Relaxed structures: I4/mcm CuAl2(101) on 6H SiC(10-10)

4 cells of CuAl2(101) on 2 of SiC(10-10), with [010] along [1-210]; the film is strained by +2.6% and −1.7% in the plane and +0.0% along its normal. The learned potential PET-MAD placed the film on the substrate, for up to three pairs of terminations. DFT then relaxed up to 6 Å on each side of the interface, with the rest of the substrate held and the rest of the film rigid, and the same atoms of each slab alone.

The interface (56 Al, 84 C, 28 Cu and 84 Si atoms), relaxed in r2SCAN+rVV10:
252
Lattice="6.1485 0 0 0 15.0858 0 0 0 44.8" pbc="T T F"
C 1.539 1.813 6.74
C 4.613 1.813 6.74
Si 1.536 0.103 6.811
Si 4.611 0.103 6.811
Si 0 2.552 7.383
Si 3.075 2.552 7.383
C 0.001 14.342 7.394
C 3.075 14.342 7.394
Si 3.072 12.49 7.491
Si 6.147 12.49 7.491
C 3.072 4.348 7.616
C 6.146 4.348 7.616
Si 1.535 5.103 8.229
Si 4.609 5.103 8.229
C 1.536 11.892 8.362
C 4.61 11.892 8.362
C 1.534 6.904 8.484
C 4.608 6.904 8.484
Si 1.535 10.034 8.503
Si 4.609 10.034 8.503
Si 3.071 7.5 9.201
Si 6.146 7.5 9.201
Si 0.001 0.03 9.276
Si 3.075 0.03 9.276
C 0.002 1.878 9.264
C 3.076 1.878 9.264
C 3.072 9.418 9.275
C 6.146 9.418 9.275
Si 1.538 2.534 10.12
Si 4.612 2.534 10.12
C 1.538 4.403 10.145
C 4.612 4.403 10.145
C 1.538 14.433 10.117
C 4.612 14.433 10.117
Si 1.536 12.566 10.161
Si 4.611 12.566 10.161
Si 0 5.029 11.004
Si 3.074 5.029 11.004
C 3.073 6.921 11.049
C 6.148 6.921 11.049
C -0.001 11.932 11.023
C 3.074 11.932 11.023
Si 3.073 10.047 11.069
Si 6.147 10.047 11.069
Si 1.537 0.019 11.92
Si 4.612 0.019 11.92
C 1.537 1.891 11.916
C 4.612 1.891 11.916
Si 1.536 7.52 11.909
Si 4.61 7.52 11.909
C 1.536 9.431 11.918
C 4.61 9.431 11.918
Si 0 2.519 12.802
Si 3.074 2.519 12.802
C 0 4.405 12.802
C 3.074 4.405 12.802
Si 0 12.574 12.802
Si 3.074 12.574 12.802
C 0 14.459 12.802
C 3.074 14.459 12.802
Si 1.537 5.031 13.689
Si 4.611 5.031 13.689
C 1.537 6.916 13.689
C 4.611 6.916 13.689
Si 1.537 10.062 13.689
Si 4.611 10.062 13.689
C 1.537 11.948 13.689
C 4.611 11.948 13.689
Si 0 0.004 14.577
Si 3.074 0.004 14.577
C 0 1.895 14.577
C 3.074 1.895 14.577
Si 0 7.547 14.577
Si 3.074 7.547 14.577
C 0 9.438 14.577
C 3.074 9.438 14.577
Si 1.537 2.519 15.464
Si 4.611 2.519 15.464
C 1.537 4.405 15.464
C 4.611 4.405 15.464
Si 1.537 12.574 15.464
Si 4.611 12.574 15.464
C 1.537 14.459 15.464
C 4.611 14.459 15.464
Si 0 5.031 16.352
Si 3.074 5.031 16.352
C 0 6.916 16.352
C 3.074 6.916 16.352
Si 0 10.062 16.352
Si 3.074 10.062 16.352
C 0 11.948 16.352
C 3.074 11.948 16.352
Si 1.537 0.004 17.239
Si 4.611 0.004 17.239
C 1.537 1.895 17.239
C 4.611 1.895 17.239
Si 1.537 7.547 17.239
Si 4.611 7.547 17.239
C 1.537 9.438 17.239
C 4.611 9.438 17.239
Si 0 2.519 18.127
Si 3.074 2.519 18.127
C 0 4.405 18.127
C 3.074 4.405 18.127
Si 0 12.574 18.127
Si 3.074 12.574 18.127
C 0 14.459 18.127
C 3.074 14.459 18.127
Si 1.537 5.031 19.014
Si 4.611 5.031 19.014
C 1.537 6.916 19.014
C 4.611 6.916 19.014
Si 1.537 10.062 19.014
Si 4.611 10.062 19.014
C 1.537 11.948 19.014
C 4.611 11.948 19.014
Si 3.088 0.001 19.922
Si 6.137 0.002 19.919
C 3.076 1.894 19.917
C 6.146 1.894 19.914
Si 0.006 7.549 19.888
Si 3.069 7.549 19.883
C 0.002 9.435 19.878
C 3.072 9.434 19.874
Si 1.535 2.518 20.806
Si 4.612 2.506 20.822
C 1.533 4.4 20.784
C 4.613 4.399 20.799
Si 1.538 12.579 20.796
Si 4.617 12.584 20.804
C 1.537 14.461 20.763
C 4.616 14.467 20.861
C 3.065 6.912 21.648
Si 0.007 10.07 21.641
Si 3.072 10.069 21.635
Si 0.007 5.026 21.679
Si 3.065 5.023 21.666
C 0.014 6.914 21.661
C 0.006 11.947 21.686
C 3.077 11.943 21.671
Si 1.539 -0.001 22.525
Si 1.547 7.558 22.547
Si 4.608 7.569 22.474
C 4.611 9.443 22.477
C 1.542 9.453 22.519
C 1.532 1.884 22.595
C 4.614 1.876 22.624
Si 4.615 15.072 22.731
C 3.058 4.389 23.43
Si 0 2.513 23.509
Si 3.071 2.503 23.506
C 0.01 4.4 23.462
Si 3.098 12.562 23.459
Si 6.139 12.567 23.488
C 0.072 14.431 23.508
C 3.011 14.426 23.484
C 4.602 6.91 24.212
Si 4.612 10.062 24.245
Si 4.598 5.04 24.275
Si 1.543 10.12 24.297
Si 1.547 4.971 24.401
C 1.56 6.868 24.362
C 4.617 11.931 24.351
C 1.554 12.007 24.392
Al 1.56 14.221 24.943
C 0.015 9.4 25.021
C 3.066 9.432 25.049
Si 3.108 7.601 25.124
Si 6.122 7.557 25.081
Al 3.137 1.841 26.011
Al 6 1.984 26.035
Al 4.451 12.273 26.322
Cu 1.802 12.318 26.456
Cu 4.665 15.013 26.547
Cu 1.616 3.847 26.555
Al 4.096 4.431 26.572
Al 5.926 9.583 26.916
Cu 4.585 7.381 27
Al 3.219 9.781 26.973
Al 0.453 5.908 27.164
Al 2.375 14.635 27.673
Cu 1.702 1.977 28.193
Al 2.481 7.25 28.205
Al 5.8 3.449 28.324
Al 0.072 11.723 28.279
Cu 4.612 13.553 28.469
Cu 1.484 9.636 28.61
Al 5.749 0.656 28.689
Cu 4.599 5.709 28.652
Al 2.706 11.944 28.76
Al 2.558 4.261 28.912
Al 5.617 8.051 29.138
Al 3.73 1.936 29.997
Al 0.607 5.721 30.099
Al 3.572 9.603 30.067
Al 0.536 13.471 30.126
Cu 1.637 0.557 30.235
Cu 4.667 11.9 30.321
Cu 4.683 4.247 30.45
Cu 1.59 8.088 30.45
Al 3.636 14.206 30.669
Al 0.646 2.782 30.75
Al 3.649 6.616 30.753
Al 0.586 10.427 30.785
Al 5.673 0.498 31.917
Al 2.599 4.27 31.917
Al 5.673 8.041 31.917
Al 2.599 11.813 31.917
Cu 4.678 2.821 32.263
Cu 1.604 6.592 32.263
Cu 4.678 10.364 32.263
Cu 1.604 14.135 32.263
Al 2.59 1.374 32.612
Al 5.664 5.145 32.612
Al 2.59 8.917 32.612
Al 5.664 12.688 32.612
Al 0.584 2.763 33.776
Al 3.658 6.535 33.776
Al 0.584 10.306 33.776
Al 3.658 14.078 33.776
Cu 4.662 1.302 34.108
Cu 1.588 5.073 34.108
Cu 4.662 8.845 34.108
Cu 1.588 12.616 34.108
Al 3.653 3.625 34.476
Al 0.579 7.396 34.476
Al 3.653 11.168 34.476
Al 0.579 14.939 34.476
Al 2.606 1.27 35.601
Al 5.681 5.042 35.601
Al 2.606 8.813 35.601
Al 5.681 12.584 35.601
Cu 1.571 3.546 35.981
Cu 4.645 7.317 35.981
Cu 1.571 11.089 35.981
Cu 4.645 14.86 35.981
Al 5.685 2.028 36.333
Al 2.611 5.8 36.333
Al 5.685 9.571 36.333
Al 2.611 13.343 36.333
Al 3.613 3.426 37.498
Al 0.539 7.197 37.498
Al 3.613 10.969 37.498
Al 0.539 14.74 37.498
Cu 1.584 1.96 37.88
Cu 4.658 5.732 37.88
Cu 1.584 9.503 37.88
Cu 4.658 13.275 37.88
Al 3.266 0.242 38.102
Al 0.192 4.013 38.102
Al 3.266 7.785 38.102
Al 0.192 11.556 38.102

The strained slab of I4/mcm CuAl2(101) alone (56 Al and 28 Cu atoms), relaxed in r2SCAN+rVV10:
84
Lattice="6.1485 0 0 0 15.0858 0 0 0 25.6" pbc="T T F"
Al 0.239 1.528 6.934
Al 3.304 5.308 6.932
Al 0.234 9.076 6.933
Al 3.309 12.847 6.934
Cu 1.594 3.59 7.207
Cu 4.667 7.363 7.208
Cu 1.592 11.135 7.208
Cu 4.667 14.905 7.208
Al 3.629 2.111 7.578
Al 0.554 5.883 7.579
Al 3.628 9.656 7.579
Al 0.554 13.428 7.578
Al 5.68 3.53 8.721
Al 2.605 7.303 8.722
Al 5.679 11.074 8.722
Al 2.606 14.845 8.723
Cu 1.579 2.021 9.091
Cu 4.654 5.792 9.089
Cu 1.579 9.565 9.091
Cu 4.654 13.336 9.091
Al 5.669 0.537 9.448
Al 2.596 4.309 9.446
Al 5.669 8.08 9.447
Al 2.595 11.852 9.448
Al 3.649 1.956 10.59
Al 0.575 5.727 10.59
Al 3.649 9.499 10.59
Al 0.575 13.271 10.591
Cu 1.596 0.492 10.953
Cu 4.67 4.264 10.952
Cu 1.596 8.035 10.952
Cu 4.67 11.806 10.953
Al 0.597 2.817 11.288
Al 3.671 6.588 11.288
Al 0.597 10.359 11.288
Al 3.671 14.131 11.289
Al 5.675 0.443 12.455
Al 2.601 4.215 12.455
Al 5.675 7.986 12.455
Al 2.601 11.758 12.455
Cu 4.681 2.765 12.801
Cu 1.606 6.537 12.801
Cu 4.681 10.308 12.801
Cu 1.606 14.08 12.801
Al 2.592 1.319 13.15
Al 5.667 5.09 13.15
Al 2.592 8.862 13.15
Al 5.667 12.633 13.15
Al 0.586 2.708 14.314
Al 3.66 6.479 14.314
Al 0.586 10.251 14.314
Al 3.66 14.022 14.314
Cu 4.664 1.247 14.646
Cu 1.59 5.018 14.646
Cu 4.664 8.79 14.646
Cu 1.59 12.561 14.646
Al 3.655 3.57 15.014
Al 0.581 7.341 15.014
Al 3.655 11.113 15.014
Al 0.581 14.884 15.014
Al 2.609 1.215 16.139
Al 5.683 4.986 16.139
Al 2.609 8.758 16.139
Al 5.683 12.529 16.139
Cu 1.573 3.491 16.519
Cu 4.648 7.262 16.519
Cu 1.573 11.034 16.519
Cu 4.648 14.805 16.519
Al 5.687 1.973 16.871
Al 2.613 5.745 16.871
Al 5.687 9.516 16.871
Al 2.613 13.287 16.871
Al 3.615 3.371 18.036
Al 0.541 7.142 18.036
Al 3.615 10.914 18.036
Al 0.541 14.685 18.036
Cu 1.586 1.905 18.418
Cu 4.66 5.676 18.418
Cu 1.586 9.448 18.418
Cu 4.66 13.219 18.418
Al 3.268 0.187 18.64
Al 0.194 3.958 18.64
Al 3.268 7.73 18.64
Al 0.194 11.501 18.64

The interface (56 Al, 84 C, 28 Cu and 84 Si atoms), relaxed in r2SCAN+rVV10:
252
Lattice="6.1485 0 0 0 15.0858 0 0 0 44.8" pbc="T T F"
Si 3.066 12.787 6.666
Si 6.14 12.787 6.666
C 1.531 11.799 7.241
C 4.605 11.799 7.241
Si 1.53 9.98 7.487
Si 4.604 9.98 7.487
C 1.536 5.955 7.988
C 4.61 5.955 7.988
C 3.067 9.108 7.96
C 6.142 9.108 7.96
Si 0.001 0.016 8.194
Si 3.075 0.016 8.194
C 3.073 1.814 8.193
C 6.147 1.814 8.193
Si 3.071 7.008 8.216
Si 6.146 7.008 8.216
Si 1.535 2.582 8.798
Si 4.609 2.582 8.798
C 1.535 4.7 8.909
C 4.61 4.7 8.909
C 1.538 14.396 9.021
C 4.612 14.396 9.021
Si 1.537 12.525 9.08
Si 4.611 12.525 9.08
C 0 11.881 9.921
C 3.074 11.881 9.921
Si 3.073 5.052 9.996
Si 6.147 5.052 9.996
Si 3.074 9.995 9.957
Si 6.148 9.995 9.957
C 0.001 6.914 10.073
C 3.075 6.914 10.073
C 1.538 1.963 10.749
C 4.612 1.963 10.749
Si 1.538 0.061 10.793
Si 4.612 0.061 10.793
C 1.537 9.413 10.809
C 4.611 9.413 10.809
Si 1.537 7.526 10.87
Si 4.611 7.526 10.87
Si 0 2.513 11.675
Si 3.074 2.513 11.675
C 0 4.388 11.729
C 3.074 4.388 11.729
Si 0 12.585 11.721
Si 3.074 12.585 11.721
C 0.001 14.475 11.684
C 3.075 14.475 11.684
Si 1.537 5.031 12.604
Si 4.611 5.031 12.604
C 1.537 6.916 12.604
C 4.611 6.916 12.604
Si 1.537 10.062 12.604
Si 4.611 10.062 12.604
C 1.537 11.948 12.604
C 4.611 11.948 12.604
Si 0 0.004 13.491
Si 3.074 0.004 13.491
C 0 1.895 13.491
C 3.074 1.895 13.491
Si 0 7.547 13.491
Si 3.074 7.547 13.491
C 0 9.438 13.491
C 3.074 9.438 13.491
Si 1.537 2.519 14.379
Si 4.611 2.519 14.379
C 1.537 4.405 14.379
C 4.611 4.405 14.379
Si 1.537 12.574 14.379
Si 4.611 12.574 14.379
C 1.537 14.459 14.379
C 4.611 14.459 14.379
Si 0 5.031 15.266
Si 3.074 5.031 15.266
C 0 6.916 15.266
C 3.074 6.916 15.266
Si 0 10.062 15.266
Si 3.074 10.062 15.266
C 0 11.948 15.266
C 3.074 11.948 15.266
Si 1.537 0.004 16.154
Si 4.611 0.004 16.154
C 1.537 1.895 16.154
C 4.611 1.895 16.154
Si 1.537 7.547 16.154
Si 4.611 7.547 16.154
C 1.537 9.438 16.154
C 4.611 9.438 16.154
Si 0 2.519 17.041
Si 3.074 2.519 17.041
C 0 4.405 17.041
C 3.074 4.405 17.041
Si 0 12.574 17.041
Si 3.074 12.574 17.041
C 0 14.459 17.041
C 3.074 14.459 17.041
Si 1.537 5.031 17.929
Si 4.611 5.031 17.929
C 1.537 6.916 17.929
C 4.611 6.916 17.929
Si 1.537 10.062 17.929
Si 4.611 10.062 17.929
C 1.537 11.948 17.929
C 4.611 11.948 17.929
Si 0 0.004 18.816
Si 3.074 0.004 18.816
C 0 1.895 18.816
C 3.074 1.895 18.816
Si 0 7.547 18.816
Si 3.074 7.547 18.816
C 0 9.438 18.816
C 3.074 9.438 18.816
Si 1.537 2.519 19.704
Si 4.611 2.519 19.704
C 1.537 4.405 19.704
C 4.611 4.405 19.704
Si 1.537 12.574 19.704
Si 4.611 12.574 19.704
C 1.537 14.459 19.704
C 4.611 14.459 19.704
Si 0 5.041 20.584
Si 3.071 5.034 20.583
C 3.062 6.915 20.591
C 6.142 6.922 20.597
Si 3.057 10.073 20.595
Si 6.137 10.068 20.603
C 3.075 11.954 20.601
C 6.145 11.951 20.603
C 1.564 1.889 21.467
C 4.63 1.89 21.454
Si 1.53 7.561 21.488
Si 4.593 7.559 21.472
C 1.525 9.44 21.495
C 4.583 9.436 21.466
Si 1.558 15.075 21.489
Si 4.635 15.076 21.483
Si 0.018 2.526 22.314
Si 3.106 2.518 22.34
C 0.003 4.415 22.354
C 3.073 4.401 22.352
Si 0.004 12.564 22.414
Si 3.087 12.559 22.415
C 3.106 14.45 22.367
C 0.023 14.455 22.377
Si 1.542 5.033 23.239
Si 4.601 5.038 23.222
C 4.571 6.903 23.248
Si 4.573 10.068 23.245
C 1.538 6.903 23.285
Si 1.5 10.077 23.295
C 1.544 11.936 23.276
C 4.617 11.922 23.305
C 0.045 1.926 24.052
C 3.159 1.9 24.108
Si 6.114 7.52 24.097
C 6.09 9.37 24.06
Si 3.155 15.075 24.144
Si 0.061 0.02 24.154
Si 3.063 7.575 24.188
C 3.044 9.466 24.173
Si 1.584 2.534 24.942
Si 4.693 2.528 24.987
C 1.583 4.407 25.016
C 4.6 4.419 24.991
C 1.619 14.603 25.048
Al 1.541 12.665 25.137
C 4.685 14.526 25.074
Al 4.804 12.54 25.249
Si 3.092 5.046 25.95
Al 5.529 9.546 25.931
Si 0.021 4.688 25.976
Al 2.793 10.142 26.106
Cu 3.206 7.369 26.548
Al 1.774 0.776 26.553
Al 5.627 6.997 26.662
Al 4.707 0.409 26.776
Cu 0.596 11.307 26.831
Cu 5.782 2.52 27.234
Cu 2.627 12.402 27.634
Al 1.13 8.665 27.688
Al 1.79 6.12 28.055
Al 4.654 11.175 28.113
Al 3.643 3.829 28.208
Cu 5.918 4.847 28.288
Cu 3.475 8.992 28.373
Al 0.602 0.225 28.607
Cu 3.109 1.18 28.554
Cu 0.295 12.829 28.632
Al 4.257 6.63 29.012
Al 4.253 14 28.965
Al 1.088 2.881 29.188
Al 1.172 10.632 29.254
Al 5.394 8.897 30.125
Al 5.122 1.39 30.238
Al 2.298 12.823 30.219
Al 2.354 5.207 30.344
Cu 0.236 6.524 30.341
Cu 3.171 2.81 30.449
Cu 3.347 10.391 30.398
Al 2.215 8.126 30.646
Cu 0.131 14.13 30.595
Al 5.274 4.277 30.767
Al 2.259 0.517 30.905
Al 5.341 11.848 30.869
Al 1.176 2.866 32.018
Al 4.25 6.637 32.018
Al 1.176 10.409 32.018
Al 4.25 14.18 32.018
Cu 0.182 0.543 32.364
Cu 3.256 4.315 32.364
Cu 0.182 8.086 32.364
Cu 3.256 11.858 32.364
Al 4.242 1.99 32.713
Al 1.168 5.762 32.713
Al 4.242 9.533 32.713
Al 1.168 13.305 32.713
Al 2.236 0.601 33.877
Al 5.31 4.372 33.877
Al 2.236 8.144 33.877
Al 5.31 11.915 33.877
Cu 0.165 2.062 34.208
Cu 3.239 5.834 34.208
Cu 0.165 9.605 34.208
Cu 3.239 13.377 34.208
Al 2.231 3.51 34.577
Al 5.305 7.282 34.577
Al 2.231 11.053 34.577
Al 5.305 14.825 34.577
Al 4.258 2.094 35.701
Al 1.184 5.865 35.701
Al 4.258 9.637 35.701
Al 1.184 13.408 35.701
Cu 0.149 3.59 36.082
Cu 3.223 7.361 36.082
Cu 0.149 11.132 36.082
Cu 3.223 14.904 36.082
Al 1.188 1.336 36.434
Al 4.262 5.107 36.434
Al 1.188 8.879 36.434
Al 4.262 12.65 36.434
Al 2.191 3.71 37.599
Al 5.265 7.481 37.599
Al 2.191 11.253 37.599
Al 5.265 15.024 37.599
Cu 3.235 1.404 37.981
Cu 0.161 5.175 37.981
Cu 3.235 8.947 37.981
Cu 0.161 12.718 37.981
Al 4.918 3.122 38.202
Al 1.843 6.894 38.202
Al 4.918 10.665 38.202
Al 1.843 14.436 38.202

The interface (56 Al, 84 C, 28 Cu and 84 Si atoms), relaxed in r2SCAN+rVV10:
252
Lattice="6.1485 0 0 0 15.0858 0 0 0 44.8" pbc="T T F"
Si 1.538 5.045 6.927
Si 4.612 5.045 6.927
C 1.537 11.921 6.95
C 4.611 11.921 6.95
C 1.533 6.829 7.067
C 4.607 6.829 7.067
Si 1.532 10.199 7.196
Si 4.606 10.199 7.196
Si 3.07 7.479 7.749
Si 6.144 7.479 7.749
C 3.069 9.378 7.782
C 6.144 9.378 7.782
C 0.001 1.846 7.962
C 3.075 1.846 7.962
Si 3.073 0.132 8.087
Si 6.147 0.132 8.087
Si 1.537 2.516 8.661
Si 4.612 2.516 8.661
C 1.538 4.379 8.73
C 4.613 4.379 8.73
Si 1.536 12.536 8.659
Si 4.611 12.536 8.659
C 1.537 14.413 8.689
C 4.611 14.413 8.689
Si 0.001 5.031 9.594
Si 3.075 5.031 9.594
C 3.073 6.912 9.606
C 6.147 6.912 9.606
Si 3.073 10.065 9.622
Si 6.147 10.065 9.622
C 3.073 11.944 9.599
C 6.148 11.944 9.599
Si 1.537 0.032 10.519
Si 4.611 0.032 10.519
C 1.537 1.903 10.508
C 4.611 1.903 10.508
Si 1.535 7.527 10.476
Si 4.609 7.527 10.476
C 1.536 9.428 10.479
C 4.61 9.428 10.479
Si -0.001 2.523 11.372
Si 3.074 2.523 11.372
C 0.001 4.409 11.378
C 3.075 4.409 11.378
Si 0 12.567 11.37
Si 3.074 12.567 11.37
C 0 14.45 11.369
C 3.074 14.45 11.369
Si 1.537 5.031 12.262
Si 4.611 5.031 12.262
C 1.537 6.916 12.262
C 4.611 6.916 12.262
Si 1.537 10.062 12.262
Si 4.611 10.062 12.262
C 1.537 11.948 12.262
C 4.611 11.948 12.262
Si 0 0.004 13.149
Si 3.074 0.004 13.149
C 0 1.895 13.149
C 3.074 1.895 13.149
Si 0 7.547 13.149
Si 3.074 7.547 13.149
C 0 9.438 13.149
C 3.074 9.438 13.149
Si 1.537 2.519 14.037
Si 4.611 2.519 14.037
C 1.537 4.405 14.037
C 4.611 4.405 14.037
Si 1.537 12.574 14.037
Si 4.611 12.574 14.037
C 1.537 14.459 14.037
C 4.611 14.459 14.037
Si 0 5.031 14.924
Si 3.074 5.031 14.924
C 0 6.916 14.924
C 3.074 6.916 14.924
Si 0 10.062 14.924
Si 3.074 10.062 14.924
C 0 11.948 14.924
C 3.074 11.948 14.924
Si 1.537 0.004 15.812
Si 4.611 0.004 15.812
C 1.537 1.895 15.812
C 4.611 1.895 15.812
Si 1.537 7.547 15.812
Si 4.611 7.547 15.812
C 1.537 9.438 15.812
C 4.611 9.438 15.812
Si 0 2.519 16.699
Si 3.074 2.519 16.699
C 0 4.405 16.699
C 3.074 4.405 16.699
Si 0 12.574 16.699
Si 3.074 12.574 16.699
C 0 14.459 16.699
C 3.074 14.459 16.699
Si 1.537 5.031 17.587
Si 4.611 5.031 17.587
C 1.537 6.916 17.587
C 4.611 6.916 17.587
Si 1.537 10.062 17.587
Si 4.611 10.062 17.587
C 1.537 11.948 17.587
C 4.611 11.948 17.587
Si 0 0.004 18.474
Si 3.074 0.004 18.474
C 0 1.895 18.474
C 3.074 1.895 18.474
Si 0 7.547 18.474
Si 3.074 7.547 18.474
C 0 9.438 18.474
C 3.074 9.438 18.474
Si 1.537 2.519 19.361
Si 4.611 2.519 19.361
C 1.537 4.405 19.361
C 4.611 4.405 19.361
Si 1.537 12.574 19.361
Si 4.611 12.574 19.361
C 1.537 14.459 19.361
C 4.611 14.459 19.361
C 3.08 11.938 20.236
Si 3.081 5.034 20.251
Si 6.141 5.036 20.252
C 3.078 6.917 20.256
C 6.137 6.919 20.263
Si 3.074 10.052 20.27
Si 6.145 10.058 20.271
C 6.144 11.945 20.258
C 1.53 1.888 21.121
C 4.6 1.888 21.131
Si 1.536 7.549 21.128
Si 1.531 15.076 21.129
Si 4.613 15.079 21.126
Si 4.602 7.55 21.176
C 1.535 9.432 21.167
C 4.61 9.436 21.186
Si 3.055 2.534 21.989
Si 6.144 2.528 21.982
C 3.086 4.404 22.028
C 6.134 4.406 22.028
Si 0.001 12.563 22.044
Si 3.085 12.551 22.001
C 3.077 14.449 21.995
C 6.143 14.45 22.014
Si 1.539 5.01 22.914
C 1.539 6.885 22.877
C 1.543 11.909 22.879
C 4.619 11.927 22.942
Si 4.609 5.012 22.974
C 4.586 6.884 23.002
Si 1.532 10.029 22.981
Si 4.614 10.037 23.006
Si 3.064 0.048 23.748
C 6.132 1.902 23.74
Si 6.145 0.009 23.79
C 3.025 1.932 23.776
Si 0.037 7.498 23.797
Si 3.005 7.519 23.869
C 3.074 9.406 23.851
C 6.145 9.365 23.851
Si 4.593 2.583 24.497
Si 1.876 12.712 24.538
C 1.528 4.409 24.635
C 1.55 14.53 24.575
Si 1.477 2.601 24.658
Si 4.294 12.661 24.669
C 4.595 14.543 24.652
C 4.615 4.461 24.819
Al 0.118 5.3 25.608
Al 2.957 5.155 25.688
Al 2.898 9.554 25.846
Al 0.128 9.334 25.877
Cu 1.727 7.33 26.129
Al 4.341 0.6 26.302
Cu 4.713 11.21 26.53
Al 0.902 11.849 26.519
Cu 1.704 14.659 26.546
Cu 4.792 3.372 26.587
Al 0.839 1.867 27.04
Al 3.751 13.266 27.251
Al 6.099 7.31 27.94
Cu 1.773 5.665 28.047
Cu 4.738 9.323 27.996
Al 2.861 3.482 28.114
Al 2.741 10.835 28.204
Al 5.875 14.649 28.19
Cu 4.83 1.942 28.425
Al 2.673 7.958 28.495
Cu 1.634 13.163 28.469
Al 5.82 4.327 28.613
Al 2.728 0.44 28.681
Al 5.65 11.675 28.839
Al 3.775 5.639 29.84
Al 0.717 9.334 29.85
Al 0.733 1.901 29.904
Al 3.717 13.196 29.986
Cu 4.745 7.922 30.07
Cu 1.686 4.252 30.169
Cu 4.765 0.443 30.257
Cu 1.672 11.667 30.269
Al 0.682 6.494 30.519
Al 3.759 2.756 30.612
Al 3.823 10.194 30.616
Al 0.703 14.029 30.65
Al 2.694 0.369 31.741
Al 5.769 4.141 31.741
Al 2.694 7.912 31.741
Al 5.769 11.684 31.741
Cu 1.7 2.692 32.087
Cu 4.774 6.463 32.087
Cu 1.7 10.235 32.087
Cu 4.774 14.006 32.087
Al 5.76 1.245 32.435
Al 2.686 5.016 32.435
Al 5.76 8.788 32.435
Al 2.686 12.559 32.435
Al 3.754 2.634 33.6
Al 0.68 6.406 33.6
Al 3.754 10.177 33.6
Al 0.68 13.948 33.6
Cu 1.683 1.173 33.931
Cu 4.758 4.944 33.931
Cu 1.683 8.716 33.931
Cu 4.758 12.487 33.931
Al 0.675 3.496 34.299
Al 3.749 7.267 34.299
Al 0.675 11.039 34.299
Al 3.749 14.81 34.299
Al 5.777 1.141 35.424
Al 2.702 4.912 35.424
Al 5.777 8.684 35.424
Al 2.702 12.455 35.424
Cu 4.741 3.417 35.805
Cu 1.667 7.188 35.805
Cu 4.741 10.96 35.805
Cu 1.667 14.731 35.805
Al 2.706 1.899 36.157
Al 5.781 5.671 36.157
Al 2.706 9.442 36.157
Al 5.781 13.213 36.157
Al 0.634 3.297 37.322
Al 3.709 7.068 37.322
Al 0.634 10.839 37.322
Al 3.709 14.611 37.322
Cu 4.754 1.831 37.704
Cu 1.679 5.603 37.704
Cu 4.754 9.374 37.704
Cu 1.679 13.146 37.704
Al 0.287 0.113 37.925
Al 3.362 3.884 37.925
Al 0.287 7.656 37.925
Al 3.362 11.427 37.925
